Relaxed structures from a DFT study of one Ru atom on free-standing graphene with a divacancy whose 4 rim atoms each carry one H

They can include metastable forms and reference structures, such as a clean host or a free molecule. Learned potentials proposed many of the starting structures, and made any amorphous part.

A slab (C70H4Ru), relaxed in r2SCAN+rVV10:
75
Lattice="14.7285 0 0 -7.3642 12.7552 0 0 0 14" pbc="T T F"
H 1.536 0.266 5.984
H -0.539 1.464 5.984
H 7.9 11.289 5.987
H 5.826 12.486 5.986
C 1.86 0.426 7.017
C -0.562 1.825 7.017
C 7.924 10.933 7.022
C 5.505 12.329 7.021
C 11.652 0.344 7.343
C 12.892 2.493 7.342
C -5.53 10.263 7.345
C -4.289 12.412 7.342
C 1.87 1.84 7.381
C 11.667 1.767 7.388
C 0.657 2.541 7.381
C 6.705 10.215 7.385
C 5.492 10.915 7.384
C -4.305 10.988 7.389
C 4.28 0.35 7.572
C 10.44 2.475 7.576
C -1.838 3.882 7.572
C 9.201 8.874 7.573
C -3.078 10.28 7.577
C 3.083 12.406 7.57
C 6.747 0.353 7.724
C 9.21 0.357 7.664
C 4.298 1.782 7.673
C 9.212 1.77 7.659
C 3.082 2.504 7.676
C 7.979 2.479 7.745
C 0.626 3.922 7.677
C 10.436 3.892 7.66
C -0.608 4.614 7.673
C 9.206 4.605 7.746
C 11.659 4.6 7.667
C -3.07 6.02 7.726
C 10.432 6.735 7.726
C 7.97 8.142 7.674
C -4.297 8.155 7.667
C -1.844 8.15 7.746
C 6.736 8.833 7.677
C -3.074 8.864 7.66
C -0.617 10.277 7.745
C 4.281 10.251 7.675
C -1.849 10.985 7.659
C 3.064 10.974 7.671
C -1.847 12.398 7.665
C 0.615 12.403 7.723
C 6.754 1.771 7.755
C 5.521 2.479 7.783
C 3.074 3.908 7.85
C 7.979 3.896 7.785
C 1.846 4.617 7.85
C -0.615 6.021 7.783
C 9.207 6.02 7.757
C -1.845 6.735 7.756
C 7.977 6.734 7.784
C 5.516 8.139 7.85
C 4.288 8.847 7.849
C -0.617 8.859 7.785
C 1.842 10.277 7.781
C 0.609 10.985 7.754
C 5.524 3.897 7.87
C 4.3 4.608 7.922
C 6.753 4.604 7.861
C 1.839 6.029 7.922
C 6.751 6.022 7.871
C 0.612 6.734 7.87
C 5.523 6.726 7.923
C 3.062 8.147 7.922
C 0.61 8.151 7.86
C 1.838 8.858 7.869
Ru 0 0.003 8.016
C 4.295 6.023 7.964
C 3.067 6.732 7.964

A slab (C70H4Ru), relaxed in r2SCAN+rVV10:
75
Lattice="14.7285 0 0 -7.3642 12.7552 0 0 0 14" pbc="T T F"
H -6.71 11.901 5.5
H 13.722 0.12 5.573
C 6.771 10.214 5.844
C 7.996 10.862 5.779
C 5.463 12.33 5.822
C 5.51 10.944 5.854
C 11.674 0.307 6.136
C 7.992 8.111 6.149
C 6.762 8.809 6.06
C -5.518 10.24 6.102
C 4.298 10.232 6.06
C 7.995 6.694 6.247
C 5.536 8.107 6.157
C 4.303 8.818 6.155
C 9.218 8.82 6.185
C 1.847 10.24 6.244
C 3.077 10.946 6.153
C 3.076 12.362 6.199
C 9.22 0.319 6.294
C 9.227 1.734 6.319
C 6.772 5.99 6.29
C 9.223 5.988 6.311
C 5.541 6.7 6.272
C 10.449 6.701 6.324
C -4.283 8.119 6.286
C -1.834 8.127 6.346
C 3.083 8.119 6.27
C -3.063 8.834 6.305
C -0.603 8.833 6.345
C 1.852 8.83 6.286
C -0.607 10.25 6.34
C -3.074 10.259 6.339
C -4.298 10.966 6.343
C 0.622 10.953 6.304
C 0.627 12.37 6.32
C 6.769 0.325 6.37
C 6.775 1.743 6.391
C 11.684 1.724 6.383
C 8.003 2.446 6.352
C 10.464 2.437 6.365
C 5.549 3.869 6.434
C 7.999 3.865 6.353
C 10.454 3.864 6.399
C 6.775 4.574 6.357
C 9.226 4.572 6.353
C 11.667 4.58 6.431
C -3.055 5.997 6.38
C 4.315 5.996 6.372
C -1.828 6.712 6.394
C 0.628 6.712 6.437
C 3.089 6.704 6.372
C 0.623 8.125 6.355
C -1.834 10.961 6.374
C -1.824 12.375 6.403
C 4.321 0.331 6.518
C 5.552 2.456 6.466
C 4.322 4.582 6.469
C -0.597 6.014 6.474
C 1.863 6 6.475
C 4.326 1.749 6.572
C 12.894 2.441 6.644
C -1.831 3.873 6.554
C 3.102 3.883 6.602
C -0.595 4.595 6.588
C 1.879 4.598 6.613
C -4.275 12.382 6.6
C 3.112 2.465 6.695
C 0.647 3.887 6.721
C 1.912 1.747 6.928
C 1.949 0.363 6.951
C 0.652 2.47 6.966
C -0.616 1.823 7.089
H -6.308 12.582 7.224
H 14.08 0.782 7.368
Ru -0.645 3.365 8.5

A slab (C70H4Ru, net moment 2 μB), relaxed in r2SCAN+rVV10:
75
Lattice="14.7285 0 0 -7.3642 12.7552 0 0 0 14" pbc="T T F"
H 13.433 0.124 5.543
H -6.61 11.692 5.534
C 8.007 10.902 6.294
C 5.436 12.386 6.298
C 6.744 10.235 6.446
C 5.49 10.959 6.447
C 11.633 0.358 6.707
C -5.507 10.255 6.704
C 7.981 8.14 6.838
C 6.747 8.844 6.764
C 9.216 8.846 6.841
C 4.283 10.266 6.764
C 3.057 10.983 6.839
C 3.051 12.405 6.843
C 5.525 8.149 6.914
C 4.293 8.86 6.914
C 9.196 0.356 6.985
C 9.211 1.771 7.015
C 11.682 1.755 6.957
C 10.449 2.47 7.021
C 6.756 6.026 7.043
C 9.215 6.019 7.028
C 5.529 6.738 7.041
C 7.985 6.73 6.973
C 10.442 6.724 7.035
C -4.291 8.143 6.983
C 3.069 8.158 7.041
C -3.073 8.864 7.012
C 1.839 8.865 7.043
C -3.087 10.285 7.017
C 1.834 10.281 6.973
C -4.322 10.996 6.953
C 0.603 10.991 7.028
C 0.601 12.406 7.036
C 6.736 0.36 7.086
C 6.751 1.777 7.116
C 7.983 2.482 7.076
C 7.986 3.897 7.086
C 10.447 3.889 7.072
C 6.758 4.609 7.111
C 9.218 4.601 7.067
C 11.679 4.593 7.093
C -3.058 6.015 7.087
C 4.303 6.035 7.139
C -1.838 6.736 7.116
C 3.074 6.744 7.139
C -1.844 8.156 7.074
C 0.611 8.158 7.11
C -0.62 8.866 7.085
C -0.626 10.285 7.065
C -1.857 10.993 7.068
C -1.863 12.412 7.091
C 4.268 0.365 7.167
C 12.925 2.446 7.172
C 5.527 2.486 7.194
C -1.819 3.88 7.17
C 5.532 3.905 7.183
C 4.306 4.622 7.215
C -0.612 6.03 7.194
C 1.848 6.041 7.215
C 0.615 6.744 7.183
C -4.346 12.418 7.168
C 4.298 1.781 7.259
C 3.081 3.921 7.311
C -0.608 4.613 7.261
C 1.854 4.629 7.311
C 3.082 2.504 7.371
C 0.626 3.922 7.372
Ru 7.218 12.503 7.381
C 1.813 0.382 7.487
C -0.576 1.762 7.489
C 1.867 1.812 7.517
C 0.635 2.523 7.518
H 13.999 0.959 8.466
H -6.169 12.599 8.464

A slab (C70H4Ru, net moment 2 μB), relaxed in r2SCAN+rVV10:
75
Lattice="14.7285 0 0 -7.3642 12.7552 0 0 0 14" pbc="T T F"
H 8.133 11.396 5.417
H 5.856 12.682 5.405
C 5.421 12.346 6.346
C 7.995 10.944 6.404
H -0.229 0.986 6.477
C 6.741 10.247 6.703
C 5.486 10.943 6.656
C 11.612 0.357 6.775
C -5.524 10.277 6.927
C 11.672 1.756 6.986
C 6.748 8.855 7.043
C 4.279 10.27 7.028
C 3.046 12.414 6.98
C 9.188 0.367 7.132
C 10.447 2.475 7.125
C 7.974 8.149 7.096
C 9.204 8.872 7.086
C 3.053 10.985 7.052
C 9.205 1.779 7.15
C 7.976 2.49 7.244
C 12.932 2.457 7.18
C 10.443 3.895 7.227
C 7.979 6.741 7.224
C -4.301 8.16 7.232
C 5.528 8.162 7.213
C 4.293 8.871 7.215
C -3.093 10.29 7.248
C 1.833 10.289 7.212
C -4.329 10.998 7.166
C 0.598 10.999 7.24
C 0.595 12.414 7.214
C 4.259 0.37 7.339
C 6.73 0.367 7.261
C -0.535 1.793 7.32
C 6.746 1.785 7.293
C -1.825 3.881 7.325
C 7.98 3.903 7.277
C 6.754 4.615 7.338
C 9.214 4.608 7.259
C 11.672 4.601 7.281
C -3.066 6.023 7.314
C 6.753 6.034 7.302
C 9.211 6.025 7.256
C 5.529 6.748 7.331
C 10.434 6.737 7.272
C -1.848 8.162 7.327
C 3.068 8.17 7.346
C -3.08 8.872 7.259
C -0.623 8.873 7.34
C 1.838 8.875 7.326
C -0.629 10.293 7.294
C -1.862 11.001 7.281
C -1.867 12.416 7.274
C 4.293 1.786 7.44
C 5.522 2.493 7.389
C 5.528 3.911 7.408
C -0.616 6.039 7.442
C 4.3 6.045 7.431
C -1.842 6.744 7.362
C 3.073 6.756 7.447
C 0.607 8.168 7.39
C -4.346 12.419 7.35
C 3.075 2.503 7.54
C 3.076 3.926 7.54
C -0.611 4.618 7.46
C 4.301 4.628 7.47
C 1.847 6.054 7.514
C 0.611 6.753 7.466
C 1.857 1.805 7.636
C 0.639 2.532 7.57
C 0.625 3.94 7.569
C 1.853 4.642 7.575
Ru 7.13 12.419 7.573
C 1.8 0.371 7.662
H -6.137 12.638 8.595

A slab (C70H4Ru, net moment 2 μB), relaxed in r2SCAN+rVV10:
75
Lattice="14.7285 0 0 -7.3642 12.7552 0 0 0 14" pbc="T T F"
H 13.506 0.104 5.401
C 5.563 12.383 6.335
Ru 0.237 0.333 6.426
C 6.724 10.223 6.445
C 5.506 10.95 6.374
C 5.515 6.703 6.511
C 5.51 8.114 6.452
C 4.287 8.83 6.483
C 6.737 8.816 6.457
C 4.288 10.253 6.474
C 11.709 0.337 6.639
C 6.755 4.588 6.618
C 4.289 6 6.571
C 6.752 6.003 6.554
C 3.062 6.712 6.587
C 7.979 6.717 6.58
C 3.062 8.128 6.551
C 7.973 8.138 6.565
C 1.835 8.845 6.607
C 1.841 10.263 6.619
C 3.07 10.97 6.565
C 9.23 0.34 6.715
C 9.224 1.755 6.705
C 7.992 2.463 6.697
C 10.456 2.466 6.738
C 5.525 3.881 6.678
C 7.986 3.883 6.659
C 10.442 3.884 6.735
C 4.295 4.586 6.663
C 9.21 4.594 6.675
C -3.072 6.02 6.735
C 1.834 6.009 6.68
C 9.205 6.012 6.652
C 0.61 6.722 6.709
C 10.428 6.733 6.701
C 0.609 8.141 6.675
C -4.309 8.155 6.738
C -0.617 8.853 6.734
C 9.187 8.875 6.696
C 0.616 10.971 6.709
C 7.899 10.965 6.685
C 0.632 12.389 6.732
C 3.103 12.386 6.654
C 6.768 0.342 6.778
C 6.765 1.757 6.752
C 11.692 1.758 6.819
C 5.529 2.467 6.784
C 3.069 3.885 6.787
C 1.835 4.594 6.791
C 11.663 4.596 6.765
C -0.617 6.016 6.782
C -1.848 6.731 6.753
C -1.852 8.148 6.754
C -3.081 8.861 6.788
C -5.57 10.301 6.834
C -0.613 10.266 6.764
C 4.309 1.771 6.944
C -1.841 3.884 6.906
C -0.611 4.607 6.902
C -3.084 10.281 6.885
C -1.843 10.978 6.855
C -1.826 12.389 6.865
C 4.317 0.342 7.017
C 3.083 2.486 6.97
C 0.614 3.901 6.955
C -4.309 11 7.022
C 12.886 2.479 7.061
C -4.248 12.4 7.228
C 1.876 1.813 7.341
C 0.621 2.508 7.293
H 7.586 11.781 7.528
C -0.635 1.812 7.587
C 1.943 0.411 7.655
H 1.51 0.077 8.599
H -0.778 1.36 8.574

A slab (C70H4Ru, net moment 2 μB), relaxed in r2SCAN+rVV10:
75
Lattice="14.7285 0 0 -7.3642 12.7552 0 0 0 14" pbc="T T F"
H 0.831 0.479 5.297
H 13.327 0.111 5.738
H 7.99 11.553 5.712
Ru 0.134 0.21 6.684
C 7.922 10.936 6.718
C 5.463 12.34 6.678
C 6.702 10.201 6.802
C 5.467 10.915 6.79
C 6.732 8.819 7.047
C -5.546 10.292 7.048
C 11.674 0.317 7.112
C 7.976 8.137 7.14
C 9.195 8.869 7.149
C 4.264 10.233 7.06
C 5.511 8.12 7.185
C 4.28 8.826 7.191
C 3.053 10.956 7.189
C 3.08 12.375 7.245
C 11.696 1.742 7.327
C 9.217 6.015 7.323
C 5.53 6.719 7.334
C 7.988 6.725 7.27
C 10.437 6.731 7.315
C 3.06 8.132 7.325
C -4.302 8.154 7.268
C 1.831 8.843 7.338
C -3.081 8.863 7.309
C -3.094 10.289 7.331
C 1.829 10.258 7.306
C -4.324 11.006 7.252
C 9.223 0.336 7.38
C 9.231 1.755 7.387
C 10.464 2.459 7.362
C 8.002 3.89 7.43
C 10.455 3.882 7.387
C 9.225 4.597 7.381
C 11.674 4.593 7.393
C -3.063 6.017 7.368
C 4.309 6.023 7.448
C 6.765 6.016 7.351
C -1.843 6.729 7.399
C 3.074 6.724 7.43
C -1.852 8.148 7.369
C 0.604 8.14 7.396
C -0.624 8.852 7.388
C -0.626 10.271 7.406
C -1.854 10.986 7.426
C 0.607 10.972 7.39
C 0.625 12.39 7.429
C 6.767 0.348 7.504
C 1.893 0.446 7.514
C 6.78 1.767 7.527
C 8.007 2.47 7.453
C 12.904 2.454 7.543
C -1.827 3.875 7.49
C 6.776 4.603 7.452
C -0.613 6.015 7.473
C 1.848 6.021 7.498
C 0.613 6.723 7.456
C -4.298 12.432 7.464
C -1.832 12.402 7.512
C 4.31 0.359 7.593
C 5.56 2.483 7.604
C 0.635 3.908 7.631
C 5.553 3.9 7.557
C -0.604 4.6 7.55
C 1.864 4.614 7.6
C 4.326 4.617 7.57
C 4.334 1.782 7.68
C 3.107 3.923 7.673
C 1.916 1.817 7.782
C 0.655 2.507 7.799
C 3.132 2.52 7.763
C -0.582 1.775 7.897
H 14.071 1.027 8.703

A slab (C70H4Ru, net moment 2 μB), relaxed in r2SCAN+rVV10:
75
Lattice="14.7285 0 0 -7.3642 12.7552 0 0 0 14" pbc="T T F"
H 13.605 0.184 5.918
H -6.649 11.875 5.909
C 6.739 10.227 6.43
C 5.486 10.951 6.434
C 7.949 10.995 6.537
C 5.547 12.383 6.546
C 6.743 8.813 6.619
C 4.26 10.247 6.622
C 5.518 8.127 6.684
C 4.278 8.843 6.685
C 5.527 6.726 6.834
C 7.977 8.145 6.765
C 3.06 8.15 6.834
C 3.064 10.982 6.77
C 11.685 0.362 6.875
C 4.299 6.029 6.943
C 6.76 6.027 6.895
C 3.07 6.738 6.942
C 7.986 6.737 6.876
C 1.838 8.868 6.894
C 9.204 8.885 6.868
C -5.53 10.301 6.864
C 1.839 10.285 6.878
C 3.092 12.415 6.877
C 9.228 0.364 6.995
C 9.232 1.778 7.044
C 7.995 3.905 7.033
C 6.767 4.613 6.998
C 9.225 4.615 7.038
C 9.218 6.031 6.979
C 10.436 6.75 7.009
C -4.301 8.174 6.987
C -1.843 8.173 7.047
C 0.61 8.167 6.994
C -3.077 8.885 7.035
C -0.617 8.877 7.027
C -0.618 10.298 7.034
C 0.613 11 6.98
C 0.627 12.414 7.013
C 6.766 0.368 7.072
C 6.77 1.788 7.082
C 11.693 1.762 7.109
C 5.546 2.5 7.128
C 7.998 2.492 7.055
C 10.463 2.479 7.095
C 5.542 3.911 7.067
C 10.452 3.907 7.1
C 4.309 4.623 7.068
C 11.67 4.629 7.114
C -3.066 6.045 7.069
C 1.848 6.044 7.066
C -0.61 6.054 7.125
C -1.838 6.758 7.077
C 0.615 6.755 7.063
C -3.086 10.302 7.086
C -4.322 11.008 7.099
C -1.844 11.006 7.095
C -1.828 12.422 7.112
C 4.314 0.383 7.21
C 4.316 1.798 7.23
C -1.827 3.929 7.213
C 3.088 3.931 7.2
C -0.603 4.638 7.23
C 1.859 4.64 7.199
C 3.098 2.519 7.318
C 12.917 2.512 7.312
C 0.631 3.944 7.318
C -4.285 12.443 7.304
C 1.89 1.82 7.539
C 0.631 2.548 7.541
C 1.942 0.436 7.6
C -0.595 1.901 7.607
H 14.124 0.835 7.836
H -6.342 12.649 7.824
Ru 6.607 11.437 8.091

A slab (C70H4Ru, net moment 2 μB), relaxed in r2SCAN+rVV10:
75
Lattice="14.7285 0 0 -7.3642 12.7552 0 0 0 14" pbc="T T F"
H -6.589 11.599 5.282
H 13.503 0.166 5.56
C 8.02 10.916 6.13
C 6.754 10.256 6.339
C 5.452 12.4 6.262
C 5.497 10.973 6.36
C -5.491 10.253 6.535
C 11.646 0.368 6.651
C 7.988 8.151 6.71
C 6.757 8.86 6.656
C 9.227 8.853 6.695
C 4.289 10.277 6.664
C 3.065 10.992 6.743
C 7.991 6.741 6.847
C -4.281 8.149 6.846
C 5.534 8.164 6.801
C 4.3 8.871 6.8
C -4.317 10.999 6.775
C 3.06 12.413 6.76
C 9.202 0.365 6.888
C 9.218 1.78 6.918
C 11.687 1.766 6.908
C 10.455 2.48 6.941
C 6.763 6.037 6.916
C 9.222 6.028 6.905
C 5.538 6.75 6.913
C 10.45 6.732 6.909
C -1.836 8.163 6.938
C 3.076 8.168 6.915
C -3.066 8.871 6.871
C 1.845 8.874 6.917
C -3.082 10.293 6.864
C -0.622 10.293 6.934
C 1.84 10.289 6.861
C -1.853 11.001 6.927
C 0.608 10.999 6.91
C -1.863 12.421 6.949
C 0.605 12.414 6.921
C 4.264 0.373 7.004
C 6.739 0.368 6.957
C 6.756 1.786 6.982
C 5.532 2.495 7.041
C 7.989 2.491 6.958
C 5.538 3.914 7.036
C 7.992 3.907 6.965
C 10.452 3.899 6.976
C 6.765 4.619 6.978
C 9.224 4.611 6.954
C 11.684 4.601 6.988
C -3.051 6.022 6.964
C 4.31 6.045 6.999
C -1.831 6.744 6.985
C 0.622 6.751 7.038
C 3.081 6.753 6.999
C 0.617 8.166 6.974
C -0.613 8.873 6.95
C -4.361 12.432 6.973
C 4.301 1.788 7.088
C 12.926 2.455 7.124
C -1.814 3.888 7.071
C 3.089 3.928 7.147
C -0.601 4.622 7.129
C 1.862 4.636 7.141
C 4.313 4.631 7.064
C -0.604 6.038 7.057
C 1.856 6.048 7.062
C 1.794 0.398 7.218
C 3.089 2.511 7.19
C 0.634 3.929 7.206
C 1.871 1.809 7.304
Ru 7.265 12.449 7.325
C -0.566 1.788 7.448
C 0.646 2.533 7.363
H 14.115 1.041 8.379
H -6.882 11.991 8.718

A slab (C70H4Ru, net moment 2 μB), relaxed in r2SCAN+rVV10:
75
Lattice="14.7285 0 0 -7.3642 12.7552 0 0 0 14" pbc="T T F"
H -6.533 11.412 5.404
H 13.14 0.064 5.466
H 0.185 0.372 6.21
C 8.048 10.874 6.338
C 5.429 12.407 6.41
C 6.767 10.243 6.603
C 5.512 10.974 6.648
C -5.471 10.235 6.845
C 11.645 0.358 6.964
C 8.001 8.14 7.044
C 9.244 8.84 7.026
C 6.771 8.855 6.987
C 4.31 10.278 7.026
C -4.307 10.984 7.134
C 3.079 10.982 7.119
C 3.073 12.406 7.136
C 11.689 1.753 7.214
C 8.002 6.733 7.2
C -4.266 8.138 7.2
C 5.55 8.16 7.164
C -3.052 8.859 7.241
C 4.318 8.872 7.176
C -3.071 10.28 7.248
C 9.214 0.356 7.288
C 9.224 1.77 7.303
C 10.46 2.47 7.291
C 8 3.897 7.349
C 10.461 3.89 7.321
C 9.233 4.602 7.314
C 11.693 4.592 7.321
C -3.04 6.012 7.313
C 6.774 6.029 7.292
C 9.233 6.018 7.258
C -1.818 6.732 7.347
C 5.55 6.744 7.297
C 10.461 6.72 7.261
C -1.822 8.151 7.315
C 3.092 8.164 7.307
C -0.6 8.862 7.341
C 1.861 8.865 7.312
C -0.608 10.282 7.338
C 1.857 10.281 7.254
C -1.841 10.989 7.334
C 0.622 10.989 7.316
C 0.617 12.404 7.335
C 4.275 0.359 7.436
C 6.75 0.357 7.381
C 6.765 1.776 7.406
C 12.93 2.448 7.412
C 7.996 2.482 7.358
C -1.805 3.879 7.391
C 6.774 4.61 7.374
C -0.592 6.027 7.425
C 4.323 6.038 7.405
C 0.635 6.741 7.427
C 3.095 6.747 7.402
C 0.631 8.155 7.368
C -4.349 12.418 7.369
C -1.85 12.408 7.374
C 4.309 1.775 7.531
C 5.542 2.484 7.476
C 5.548 3.904 7.459
C -0.591 4.609 7.48
C 1.873 4.625 7.55
C 4.324 4.623 7.489
C 1.869 6.038 7.465
Ru 7.258 12.399 7.517
C 1.805 0.379 7.607
C 3.097 2.498 7.625
C 0.643 3.915 7.581
C 3.099 3.917 7.577
C -0.573 1.779 7.739
C 1.876 1.79 7.706
C 0.647 2.515 7.723
H 14.056 0.996 8.596

A slab (C70H4Ru, net moment 2 μB), relaxed in r2SCAN+rVV10:
75
Lattice="14.7285 0 0 -7.3642 12.7552 0 0 0 14" pbc="T T F"
H 14.245 0.765 5.282
H -6.747 11.715 5.621
C 6.717 10.223 6.63
C 7.929 10.968 6.551
Ru 0.097 0.308 6.674
C 5.492 10.947 6.688
C 5.5 8.119 6.844
C 4.273 8.828 6.837
C 6.728 8.826 6.784
C 4.273 10.245 6.799
C 5.569 12.358 6.779
C 5.506 6.707 6.926
C 7.966 6.717 6.938
C 3.049 8.124 6.919
C 7.964 8.134 6.866
C 9.176 8.868 6.93
C -5.564 10.301 6.879
C 3.061 10.967 6.906
C 11.723 0.323 7.028
C 6.745 4.59 7.026
C 4.281 6.001 6.989
C 6.74 6.004 6.956
C 9.193 6.012 7.014
C 3.052 6.71 6.986
C 10.413 6.733 7.035
C -1.862 8.144 7.046
C 0.597 8.136 7.012
C -4.322 8.155 7.014
C -0.63 8.848 7.034
C 1.824 8.841 6.952
C -3.091 8.856 7.029
C -0.627 10.264 7.048
C 1.83 10.26 6.955
C 0.606 10.969 7.023
C 3.098 12.382 6.998
C 6.757 0.341 7.095
C 9.225 0.334 7.059
C 6.754 1.756 7.104
C 9.215 1.754 7.083
C 5.523 2.466 7.149
C 7.984 2.462 7.077
C 10.444 2.462 7.14
C 5.517 3.881 7.085
C 7.975 3.882 7.055
C 10.427 3.884 7.131
C 4.286 4.587 7.08
C 9.198 4.592 7.064
C -3.088 6.024 7.088
C -0.629 6.014 7.143
C 1.824 6.005 7.073
C -1.86 6.727 7.09
C 0.599 6.718 7.072
C -3.093 10.275 7.069
C -4.326 10.99 7.102
C -1.855 10.975 7.095
C -1.84 12.39 7.129
C 0.623 12.387 7.055
C 11.678 1.756 7.226
C 3.062 3.884 7.195
C 1.828 4.591 7.189
C 11.642 4.606 7.152
C 4.302 0.342 7.254
C 4.298 1.763 7.266
C 3.073 2.478 7.338
C -1.865 3.902 7.3
C 0.604 3.895 7.336
C -0.626 4.604 7.281
C -4.284 12.387 7.36
C 12.853 2.503 7.463
C 1.864 1.783 7.641
C 1.908 0.357 7.742
C 0.608 2.5 7.657
C -0.658 1.84 7.868
H -6.145 12.592 8.442
H 13.95 1.16 8.718
